Relaxed structures from a DFT study of an O vacancy near the interface of SiO2 on the polar faces of GaN

They can include metastable forms and reference structures, such as a clean host or a free molecule. Learned potentials proposed many of the starting structures, and made any amorphous part.

A periodic cell (Ga79H6N75O72Si33, charge +1, net moment 1 μB), relaxed in r2SCAN:
265
Lattice="11.4786 0 0 -0.4415 11.4701 0 0.483 -0.349 25.1699" pbc="T T T"
N 2.311 8.866 0.437
N 8.467 7.22 0.515
N 4.606 11.135 0.603
N 9.393 4.201 0.706
N 6.26 4.901 0.746
N 3.233 5.753 0.721
N 0.127 6.498 0.722
N 5.42 8.033 0.689
N 10.72 9.583 0.83
N 7.734 10.375 0.849
N 1.901 0.481 0.852
N 10.328 1.206 0.911
N 7.211 1.945 0.898
N 1.022 3.488 0.855
N 4.125 2.742 0.968
Ga 4.082 9.369 1.211
Ga 3.733 0.902 1.345
Ga 8.025 5.45 1.267
Ga 1.89 7.082 1.261
Ga 10.263 7.754 1.251
Ga 7.208 8.568 1.324
Ga 1.041 10.108 1.315
Ga 6.77 0.133 1.381
Ga 8.991 2.449 1.436
Ga 2.777 4.015 1.435
Ga 11.133 4.758 1.363
Ga 5.011 6.223 1.368
Ga 0.577 1.722 1.502
Ga 5.896 3.206 1.523
Ga 9.466 10.908 1.496
N 1.913 7.068 3.249
N 10.265 7.796 3.247
N 4.107 9.337 3.22
N 6.771 0.14 3.347
N 3.697 0.909 3.333
N 11.163 4.744 3.327
N 8.077 5.513 3.262
N 5.007 6.274 3.313
N 7.207 8.554 3.283
N 1.037 10.089 3.283
N 0.602 1.698 3.429
N 8.972 2.455 3.394
N 5.891 3.209 3.44
N 2.787 3.997 3.372
N 9.434 10.866 3.425
Ga 3.234 5.795 3.936
Ga 0.136 6.546 3.897
Ga 8.524 7.278 3.935
Ga 5.43 8.069 3.915
Ga 2.366 8.836 3.925
Ga 10.759 9.559 3.941
Ga 1.932 0.394 3.958
Ga 10.307 1.189 4.024
Ga 7.212 1.918 4.008
Ga 4.108 2.697 3.992
Ga 1.019 3.497 3.992
Ga 9.391 4.257 3.962
Ga 6.335 5.015 3.978
Ga 7.652 10.333 3.967
Ga 4.564 11.096 3.951
N 1.925 0.395 5.924
N 4.115 2.708 5.949
N 1.026 3.489 5.934
N 9.393 4.255 5.923
N 6.333 5.015 5.934
N 3.255 5.79 5.886
N 0.147 6.549 5.879
N 8.53 7.288 5.909
N 5.447 8.067 5.895
N 2.371 8.847 5.896
N 10.768 9.576 5.903
N 7.657 10.336 5.932
N 4.574 11.103 5.923
N 10.316 1.179 5.985
N 7.208 1.929 5.953
Ga 3.688 0.909 6.538
Ga 0.632 1.694 6.544
Ga 8.968 2.465 6.545
Ga 2.795 4.018 6.525
Ga 11.167 4.763 6.513
Ga 1.929 7.056 6.498
Ga 10.291 7.814 6.539
Ga 9.435 10.831 6.537
Ga 6.78 0.144 6.564
Ga 5.895 3.228 6.557
Ga 8.081 5.521 6.597
Ga 5.012 6.288 6.559
Ga 7.209 8.556 6.562
Ga 4.135 9.326 6.566
Ga 1.034 10.092 6.567
N 1.953 7.061 8.435
N 6.793 0.153 8.531
N 3.695 0.915 8.499
N 0.667 1.701 8.524
N 8.97 2.449 8.496
N 5.9 3.229 8.518
N 2.789 4.038 8.466
N 11.16 4.758 8.465
N 5.027 6.281 8.527
N 10.283 7.835 8.507
N 7.221 8.556 8.534
N 9.448 10.826 8.502
N 8.075 5.507 8.577
N 4.149 9.328 8.552
N 1.028 10.101 8.566
Ga 10.331 1.169 8.979
Ga 0.179 6.562 9.005
Ga 4.098 2.743 9.054
Ga 1.04 3.541 9.088
Ga 9.414 4.219 9.143
Ga 2.358 8.808 9.143
Ga 4.582 11.139 9.128
Ga 1.973 0.394 9.172
Ga 7.208 1.946 9.156
Ga 6.296 4.994 9.239
Ga 3.255 5.799 9.162
Ga 8.539 7.29 9.201
Ga 5.481 8.032 9.196
Ga 10.75 9.578 9.233
Ga 7.68 10.339 9.15
N 10.409 1.169 10.887
N 4.047 2.773 10.941
N 0.227 6.586 10.877
N 7.207 1.937 11.149
N 0.994 3.563 11.103
N 9.414 4.158 11.114
N 3.262 5.806 11.086
N 2.38 8.827 11.104
N 7.713 10.352 11.096
N 4.565 11.158 11.118
N 8.534 7.258 11.187
N 5.491 8.05 11.216
N 1.998 0.427 11.289
N 6.247 4.962 11.259
N 10.749 9.57 11.337
Ga 0.643 1.74 11.371
Ga 4.146 9.348 11.478
Ga 11.144 4.894 11.598
Ga 6.808 0.132 11.749
Ga 9.037 2.334 11.655
Ga 5.775 3.126 11.733
Ga 10.354 7.64 11.71
Ga 9.421 10.98 11.701
Ga 3.809 1.068 11.759
Ga 2.8 4.048 11.769
Ga 8.049 5.432 11.772
Ga 1.917 7.019 11.788
Ga 7.27 8.59 11.868
Ga 1.1 10.053 11.917
Ga 4.937 6.28 11.971
O 9.342 1.048 13.093
O 10.637 6.031 13.074
O 4.899 1.997 13.2
H 2.752 3.922 13.288
H 1.685 6.905 13.289
O 6.246 11.234 13.492
O 8.19 5.227 13.557
O 7.314 8.796 13.682
O 1.333 9.754 13.682
O 4.742 6.355 13.791
Si 9.61 5.517 14.245
Si 6.965 10.166 14.468
Si 9.102 0.99 14.736
Si 4.938 2.369 14.814
O 6.046 3.576 14.863
O 10.126 4.127 14.88
O 3.076 8.047 14.9
Si 2.287 9.463 14.945
O 3.432 10.63 14.935
O 8.392 10.863 14.972
Si 3.854 6.637 15.118
O 3.486 2.864 15.317
O 2.751 5.426 15.3
O 9.616 6.729 15.312
O 10.444 1.592 15.455
O 5.404 1.121 15.721
O 0.946 3.368 15.663
O 5.918 10.068 15.707
Si 10.85 3.116 15.923
Si 2.445 3.957 15.92
O 7.309 5.82 16.006
Si 4.624 11.016 15.976
Si 6.727 4.294 16.158
O 1.46 9.536 16.311
Si 8.476 6.894 16.439
O 4.703 6.747 16.535
O 8.144 8.475 16.624
O 7.867 3.294 16.707
O 10.436 9.866 16.867
O 5.555 4.407 17.272
O 10.305 3.316 17.451
O 2.559 4.059 17.503
Si 0.426 9.581 17.526
Si 8.948 9.622 17.471
O 4.115 10.785 17.486
O 8.011 10.932 17.671
Si 5.2 5.893 17.851
O 9.053 6.427 17.873
Si 8.777 3.178 18.056
O 0.456 8.157 18.316
O 0.859 10.789 18.533
O 6.54 6.375 18.68
O 8.52 1.779 18.801
Si 2.67 4.822 18.91
O 3.997 5.762 18.911
Si 4.79 -0.191 19.015
Si 7.929 0.284 18.986
O 9.282 9.161 18.995
O 6.337 0.26 19.116
O 8.317 4.326 19.108
Si 8.076 5.936 19.075
O 1.386 5.772 19.163
O 3.913 1.149 19.271
Si 0.94 7.27 19.587
O 2.803 3.623 19.962
O 3.95 10.037 20.001
Si 1.127 -0.177 20.075
O 2.236 7.99 20.231
O 1.594 1.351 20.34
Si 3.063 2.074 20.307
Si 9.354 10.074 20.343
O 8.065 11.047 20.329
O 8.545 6.594 20.463
O 10.614 11.078 20.455
O 11.185 7.107 20.645
Si 2.811 9.333 20.931
O 1.585 10.382 21.055
Si 9.726 7.342 21.292
O 9.422 8.926 21.463
O 3.939 2.187 21.66
O 5.35 0.045 22.321
O 3.229 8.91 22.449
Si 4.833 1.485 22.793
O 9.647 6.745 22.819
O 5.728 8.97 23.403
O 4.926 4.477 23.508
O 11.072 4.596 23.542
O 1.111 7.661 23.522
O 6.054 2.247 23.553
O 9.786 2.232 23.627
O 8.373 4.42 23.639
O 2.333 5.053 23.566
O 1.133 1.199 23.734
O 6.975 6.568 23.658
O 7.8 -0.239 23.803
O 4.281 6.92 23.805
O 8.323 8.641 23.841
Si 2.292 8.705 23.776
Ga 5.612 10.713 23.765
O 9.926 10.655 23.826
Ga 0.767 5.907 23.926
Si 8.529 7.054 23.945
O 1.665 10.212 23.875
O 3.713 1.047 23.953
Si 9.802 3.773 24.047
Ga 6.612 4.01 23.959
Ga 10.868 0.898 24.102
Si 3.785 5.392 24.091
Si 5.74 7.571 24.085
Si 8.458 10.177 24.244
Si 2.326 0.291 24.26
H 7.67 1.564 25.041
H 1.513 3.085 25.001
H 11.146 9.355 24.983
H 4.688 2.417 25.122

A periodic cell (Ga79H6N75O72Si33), relaxed in r2SCAN:
265
Lattice="11.4786 0 0 -0.4415 11.4701 0 0.483 -0.349 25.1699" pbc="T T T"
N 2.296 8.862 0.437
N 8.454 7.215 0.512
N 4.588 11.127 0.61
N 9.375 4.194 0.702
N 6.243 4.891 0.748
N 3.215 5.744 0.719
N 0.11 6.492 0.72
N 5.406 8.022 0.691
N 1.881 0.472 0.847
N 10.704 9.576 0.827
N 7.715 10.366 0.844
N 10.307 1.199 0.907
N 7.191 1.935 0.9
N 1.001 3.479 0.851
N 4.103 2.733 0.971
Ga 4.066 9.359 1.22
Ga 8.009 5.444 1.27
Ga 1.874 7.075 1.267
Ga 10.247 7.749 1.26
Ga 7.193 8.561 1.33
Ga 1.022 10.102 1.324
Ga 6.753 0.124 1.395
Ga 3.709 0.893 1.356
Ga 8.97 2.442 1.44
Ga 2.754 4.007 1.44
Ga 11.115 4.75 1.368
Ga 4.991 6.213 1.373
Ga 0.556 1.714 1.503
Ga 5.874 3.195 1.528
Ga 9.448 10.9 1.497
N 1.89 7.056 3.249
N 10.243 7.789 3.25
N 4.083 9.326 3.22
N 3.666 0.898 3.337
N 11.138 4.73 3.326
N 8.053 5.503 3.26
N 4.977 6.265 3.313
N 7.183 8.549 3.284
N 1.01 10.082 3.288
N 6.747 0.128 3.355
N 0.573 1.685 3.422
N 8.944 2.445 3.391
N 5.861 3.197 3.442
N 2.754 3.986 3.373
N 9.41 10.856 3.419
Ga 3.206 5.779 3.948
Ga 0.111 6.532 3.904
Ga 8.499 7.27 3.937
Ga 5.406 8.059 3.922
Ga 2.339 8.825 3.93
Ga 1.897 0.388 3.979
Ga 10.28 1.178 4.032
Ga 7.187 1.909 4.019
Ga 4.074 2.688 4.001
Ga 0.989 3.477 4.008
Ga 9.366 4.244 3.971
Ga 6.307 5.006 3.978
Ga 10.73 9.554 3.961
Ga 7.635 10.326 3.986
Ga 4.535 11.088 3.961
N 1.875 0.391 5.936
N 4.068 2.698 5.95
N 0.984 3.454 5.941
N 9.361 4.241 5.924
N 6.294 5.008 5.924
N 3.219 5.765 5.895
N 0.119 6.528 5.876
N 8.497 7.281 5.9
N 5.42 8.056 5.896
N 2.341 8.832 5.891
N 10.731 9.572 5.92
N 7.642 10.332 5.946
N 4.536 11.093 5.924
N 10.276 1.168 5.972
N 7.174 1.92 5.958
Ga 5.849 3.221 6.547
Ga 11.141 4.734 6.527
Ga 1.899 7.042 6.503
Ga 10.262 7.796 6.535
Ga 6.748 0.129 6.567
Ga 3.64 0.898 6.551
Ga 0.559 1.668 6.611
Ga 8.946 2.441 6.569
Ga 2.738 3.995 6.556
Ga 8.044 5.512 6.584
Ga 4.974 6.276 6.569
Ga 7.183 8.553 6.57
Ga 4.103 9.313 6.569
Ga 1.008 10.083 6.579
Ga 9.416 10.852 6.6
N 1.926 7.043 8.43
N 6.757 0.129 8.523
N 3.635 0.9 8.499
N 8.924 2.444 8.498
N 5.829 3.231 8.492
N 2.705 4.006 8.498
N 11.137 4.713 8.468
N 8.019 5.513 8.546
N 4.98 6.273 8.536
N 10.257 7.793 8.488
N 7.194 8.561 8.538
N 4.12 9.31 8.544
N 0.56 1.655 8.575
N 1.012 10.083 8.551
N 9.443 10.854 8.567
Ga 0.158 6.514 8.992
Ga 7.145 1.946 9.103
Ga 4.039 2.725 9.056
Ga 9.365 4.232 9.104
Ga 2.329 8.791 9.146
Ga 4.535 11.126 9.114
Ga 1.898 0.391 9.221
Ga 0.963 3.449 9.185
Ga 6.255 4.982 9.23
Ga 3.205 5.768 9.177
Ga 8.505 7.283 9.19
Ga 5.454 8.027 9.202
Ga 10.744 9.538 9.206
Ga 7.677 10.345 9.166
Ga 10.239 1.206 9.324
N 3.98 2.754 10.942
N 0.237 6.484 10.856
N 7.106 1.948 11.045
N 9.353 4.222 11.042
N 3.219 5.749 11.104
N 2.37 8.789 11.096
N 7.761 10.376 11.117
N 4.537 11.142 11.095
N 1.938 0.388 11.239
N 0.871 3.386 11.205
N 6.209 4.948 11.244
N 8.505 7.262 11.167
N 5.483 8.049 11.228
N 10.808 9.419 11.232
Ga 4.121 9.337 11.485
Ga 8.912 2.425 11.558
Ga 11.105 4.819 11.6
Ga 6.796 0.163 11.688
Ga 3.743 1.034 11.709
Ga 0.437 1.538 11.748
Ga 5.712 3.117 11.725
Ga 10.355 7.546 11.656
Ga 2.706 3.979 11.789
Ga 8.003 5.447 11.761
Ga 1.892 6.991 11.788
Ga 9.535 10.74 11.79
Ga 7.264 8.602 11.884
Ga 1.089 10.039 11.923
Ga 4.908 6.258 11.953
N 10.936 0.419 12.938
O 10.624 6.042 13.04
O 4.893 2.054 13.199
O 8.879 2.072 13.329
H 2.689 3.918 13.314
H 1.673 6.925 13.296
O 6.602 -0.187 13.418
O 8.166 5.34 13.551
O 7.447 8.96 13.667
O 1.493 9.777 13.663
O 4.816 6.368 13.778
Si 9.813 1.001 14.115
Si 9.59 5.607 14.231
Si 7.085 10.383 14.376
O 8.5 11.187 14.644
Si 4.97 2.434 14.803
O 6.067 3.649 14.861
O 3.19 8.083 14.893
Si 2.408 9.499 14.943
O 10.127 4.288 14.963
O 3.569 10.646 14.965
Si 3.949 6.672 15.109
O 3.519 2.919 15.327
O 2.829 5.492 15.309
O 9.62 6.865 15.251
O 10.561 1.724 15.358
O 0.983 3.515 15.644
O 5.448 1.21 15.736
O 6.14 10.264 15.701
Si 10.893 3.218 15.893
Si 2.494 4.029 15.914
O 7.39 5.842 16.027
Si 4.764 11.089 15.973
Si 6.79 4.316 16.153
O 1.555 9.556 16.304
Si 8.529 6.96 16.429
O 4.808 6.785 16.522
O 7.913 3.288 16.686
O 8.189 8.535 16.654
O 10.514 9.866 16.849
O 5.636 4.44 17.291
O 10.366 3.326 17.439
O 2.609 4.117 17.502
Si 0.507 9.584 17.505
Si 9.035 9.654 17.486
O 4.264 10.802 17.484
O 8.131 10.984 17.671
Si 5.285 5.934 17.842
O 9.137 6.486 17.852
Si 8.837 3.199 18.024
O 0.53 8.159 18.299
O 0.925 10.787 18.529
O 6.618 6.429 18.673
O 8.585 1.825 18.82
Si 2.755 4.866 18.907
O 4.069 5.823 18.896
Si 4.896 -0.184 19.019
Si 8.027 0.321 18.986
Si 8.156 5.975 19.044
O 9.386 9.197 19.007
O 6.438 0.274 19.145
O 8.385 4.368 19.063
O 1.469 5.799 19.211
O 4.003 1.148 19.274
Si 1 7.3 19.596
O 2.931 3.654 19.942
O 4.048 10.039 20.001
Si 1.211 -0.138 20.056
O 2.274 8.054 20.24
O 1.652 1.407 20.264
Si 3.137 2.095 20.277
O 8.168 11.086 20.332
O 8.613 6.621 20.444
Si 9.445 10.104 20.358
O 10.714 11.093 20.486
O 11.241 7.138 20.652
Si 2.887 9.379 20.94
O 1.709 10.482 21.054
Si 9.776 7.364 21.296
O 9.483 8.95 21.475
O 3.961 2.187 21.662
O 5.344 0.033 22.336
O 3.253 8.931 22.467
Si 4.831 1.475 22.803
O 9.66 6.753 22.819
O 5.733 8.962 23.411
O 4.917 4.467 23.509
O 11.06 4.595 23.541
O 1.125 7.651 23.505
O 6.049 2.236 23.568
O 9.778 2.232 23.616
O 8.362 4.416 23.633
O 2.325 5.044 23.561
O 1.118 1.192 23.727
O 6.974 6.565 23.655
O 7.787 -0.243 23.801
O 4.277 6.91 23.801
O 8.323 8.639 23.829
Si 2.292 8.706 23.776
Ga 5.599 10.702 23.785
O 9.911 10.656 23.822
O 3.696 1.042 23.95
Ga 0.761 5.902 23.928
Si 8.529 7.054 23.94
O 1.644 10.204 23.867
Si 9.79 3.771 24.047
Ga 6.602 4.003 23.968
Ga 10.854 0.896 24.104
Si 3.775 5.383 24.091
Si 5.736 7.561 24.089
Si 8.444 10.174 24.243
Si 2.31 0.283 24.256
H 7.644 1.551 25.044
H 1.493 3.077 24.997
H 11.133 9.346 24.98
H 4.663 2.407 25.125

A periodic cell (Ga79H6N75O72Si33, charge -2), relaxed in r2SCAN:
265
Lattice="11.4786 0 0 -0.4415 11.4701 0 0.483 -0.349 25.1699" pbc="T T T"
N 2.305 8.851 0.407
N 8.46 7.202 0.494
N 4.597 11.117 0.583
N 9.384 4.184 0.674
N 6.256 4.879 0.724
N 3.227 5.733 0.692
N 0.119 6.48 0.694
N 5.414 8.012 0.664
N 1.89 0.466 0.82
N 1.012 3.471 0.827
N 10.71 9.563 0.799
N 7.721 10.36 0.822
N 10.316 1.191 0.882
N 7.201 1.927 0.874
N 4.117 2.724 0.943
Ga 10.257 7.736 1.25
Ga 4.074 9.349 1.207
Ga 3.72 0.886 1.342
Ga 8.02 5.43 1.268
Ga 1.883 7.062 1.254
Ga 7.201 8.55 1.319
Ga 1.03 10.091 1.303
Ga 6.761 0.119 1.385
Ga 8.979 2.434 1.429
Ga 2.767 3.995 1.425
Ga 11.123 4.739 1.358
Ga 5.003 6.2 1.36
Ga 0.566 1.707 1.489
Ga 5.886 3.185 1.519
Ga 9.457 10.889 1.481
N 8.065 5.483 3.245
N 1.9 7.039 3.222
N 10.253 7.769 3.224
N 4.094 9.312 3.19
N 6.759 0.121 3.33
N 3.683 0.886 3.305
N 2.771 3.971 3.348
N 11.144 4.717 3.304
N 4.994 6.245 3.289
N 7.196 8.529 3.259
N 1.024 10.065 3.251
N 0.586 1.675 3.397
N 8.957 2.432 3.367
N 5.879 3.184 3.424
N 9.422 10.841 3.392
Ga 3.221 5.765 3.94
Ga 0.122 6.516 3.904
Ga 8.511 7.249 3.937
Ga 5.416 8.041 3.913
Ga 2.35 8.809 3.917
Ga 10.745 9.535 3.94
Ga 4.548 11.073 3.95
Ga 1.916 0.37 3.954
Ga 10.291 1.164 4.02
Ga 7.205 1.898 4.023
Ga 4.092 2.673 3.998
Ga 1.004 3.47 3.994
Ga 9.378 4.225 3.98
Ga 6.321 4.99 3.989
Ga 7.642 10.309 3.97
N 1.901 0.366 5.887
N 10.296 1.146 5.944
N 4.095 2.681 5.934
N 1.003 3.455 5.913
N 9.375 4.208 5.924
N 6.315 4.987 5.925
N 3.236 5.752 5.87
N 0.129 6.508 5.861
N 8.512 7.248 5.888
N 5.43 8.032 5.862
N 2.354 8.812 5.859
N 10.751 9.543 5.878
N 7.644 10.309 5.908
N 4.552 11.076 5.891
N 7.203 1.909 5.951
Ga 3.657 0.876 6.548
Ga 2.764 3.982 6.548
Ga 11.148 4.72 6.54
Ga 1.914 7.026 6.504
Ga 10.274 7.78 6.537
Ga 6.757 0.117 6.566
Ga 0.597 1.654 6.56
Ga 8.976 2.408 6.607
Ga 5.875 3.199 6.576
Ga 8.065 5.481 6.617
Ga 4.99 6.261 6.58
Ga 7.188 8.526 6.56
Ga 4.117 9.293 6.563
Ga 1.024 10.064 6.567
Ga 9.427 10.815 6.555
N 1.934 7.026 8.417
N 6.765 0.126 8.497
N 3.652 0.878 8.476
N 0.632 1.658 8.479
N 8.993 2.375 8.543
N 5.871 3.2 8.517
N 2.742 3.993 8.473
N 11.129 4.703 8.474
N 4.994 6.254 8.523
N 10.265 7.779 8.48
N 7.193 8.522 8.5
N 4.132 9.287 8.494
N 1.024 10.069 8.52
N 9.446 10.789 8.484
N 8.052 5.462 8.579
Ga 0.168 6.511 9.002
Ga 4.061 2.694 9.06
Ga 0.989 3.452 9.14
Ga 7.662 10.313 9.104
Ga 4.539 11.078 9.142
Ga 1.915 0.373 9.2
Ga 7.205 1.915 9.167
Ga 9.382 4.158 9.193
Ga 3.222 5.758 9.176
Ga 8.507 7.265 9.196
Ga 2.367 8.786 9.176
Ga 10.761 9.527 9.202
Ga 10.367 1.091 9.256
Ga 6.26 4.972 9.261
Ga 5.44 8.028 9.255
N 3.966 2.739 10.943
N 0.205 6.515 10.864
N 7.701 10.373 11.032
N 7.16 1.947 11.11
N 0.857 3.421 11.127
N 3.214 5.738 11.096
N 2.358 8.783 11.066
N 4.511 11.148 11.05
N 1.866 0.404 11.244
N 9.348 4.149 11.157
N 8.519 7.265 11.167
N 5.497 8.021 11.194
N 6.205 4.933 11.272
N 10.759 9.517 11.256
Ga 0.28 1.568 11.477
Ga 6.721 0.128 11.625
Ga 11.104 4.847 11.605
Ga 9.459 10.933 11.557
Ga 3.708 0.988 11.665
Ga 5.698 3.097 11.738
Ga 10.348 7.617 11.663
Ga 2.686 3.971 11.768
Ga 7.995 5.467 11.776
Ga 1.905 7.026 11.763
Ga 7.228 8.613 11.844
Ga 4.903 6.307 11.946
Ga 1.13 10.009 11.879
Ga 8.779 2.489 12.018
Ga 4.109 9.344 12.071
N 10.224 1.053 12.621
O 10.645 6.074 13.073
O 4.893 2.118 13.223
H 2.602 3.91 13.296
H 1.684 6.897 13.272
O 6.697 -0.04 13.397
O 8.172 5.401 13.578
O 7.47 9.032 13.627
O 1.33 9.811 13.692
O 8.416 2.358 13.826
O 4.746 6.394 13.796
Si 9.488 1.219 14.242
Si 9.597 5.671 14.249
Si 7.064 10.43 14.341
O 8.462 11.249 14.74
Si 4.958 2.471 14.812
O 6.01 3.719 14.925
Si 2.333 9.536 14.918
O 10.133 4.383 15.046
O 3.076 8.098 15.014
O 3.459 10.714 15.024
Si 3.888 6.708 15.12
O 2.788 5.507 15.349
O 9.594 6.935 15.272
O 10.525 1.782 15.362
O 3.498 2.927 15.353
O 6.072 10.271 15.636
O 5.431 1.238 15.745
O 0.968 3.519 15.717
Si 10.872 3.264 15.931
Si 2.484 4.038 15.936
Si 4.721 11.116 15.95
O 7.367 5.879 16.066
Si 6.767 4.353 16.193
O 1.472 9.63 16.294
Si 8.499 7.006 16.442
O 4.769 6.797 16.541
O 7.891 3.323 16.73
O 8.132 8.574 16.685
O 10.443 9.936 16.883
O 5.643 4.475 17.366
O 10.344 3.347 17.487
O 2.63 4.12 17.53
Si 0.451 9.638 17.498
Si 8.966 9.705 17.506
O 4.296 10.826 17.493
O 8.047 11.024 17.714
Si 5.259 5.975 17.864
O 9.111 6.535 17.871
Si 8.813 3.239 18.063
O 0.476 8.206 18.292
O 0.88 10.825 18.544
O 6.588 6.489 18.703
O 8.561 1.869 18.873
Si 2.74 4.895 18.918
O 4.051 5.856 18.934
Si 4.869 -0.137 19.014
Si 7.981 0.372 19.035
O 9.325 9.243 19.027
O 8.363 4.418 19.095
Si 8.126 6.026 19.056
O 6.394 0.354 19.219
O 3.946 1.185 19.24
O 1.444 5.835 19.184
Si 0.97 7.335 19.567
O 2.887 3.693 19.977
O 4.01 10.087 19.997
Si 1.178 -0.108 20.069
O 2.248 8.088 20.207
O 1.627 1.433 20.293
Si 3.111 2.126 20.274
Si 9.412 10.142 20.378
O 8.132 11.124 20.373
O 8.586 6.669 20.459
O 10.678 11.138 20.501
O 11.223 7.162 20.636
Si 2.859 9.405 20.926
O 1.671 10.496 21.06
Si 9.768 7.394 21.295
O 9.485 8.981 21.486
O 3.979 2.188 21.635
O 5.347 0.023 22.323
O 3.245 8.931 22.438
Si 4.838 1.469 22.781
O 9.67 6.763 22.81
O 5.734 8.952 23.38
O 6.059 2.231 23.538
O 4.928 4.462 23.483
O 11.065 4.591 23.507
O 2.335 5.039 23.532
O 1.133 7.64 23.477
O 9.794 2.227 23.581
O 8.37 4.403 23.598
O 6.982 6.557 23.631
O 1.121 1.178 23.695
O 7.792 -0.256 23.768
O 4.285 6.901 23.771
O 8.32 8.632 23.815
Si 2.297 8.697 23.759
O 1.649 10.197 23.846
O 9.912 10.65 23.798
Ga 5.603 10.691 23.774
O 3.694 1.044 23.918
Ga 0.769 5.893 23.914
Si 8.534 7.047 23.932
Si 9.799 3.764 24.024
Ga 6.612 3.996 23.955
Ga 10.859 0.889 24.089
Si 3.784 5.375 24.071
Si 5.742 7.553 24.068
Si 2.314 0.276 24.235
Si 8.448 10.167 24.228
H 7.654 1.544 25.019
H 1.503 3.072 24.973
H 11.137 9.331 24.953
H 4.679 2.4 25.099
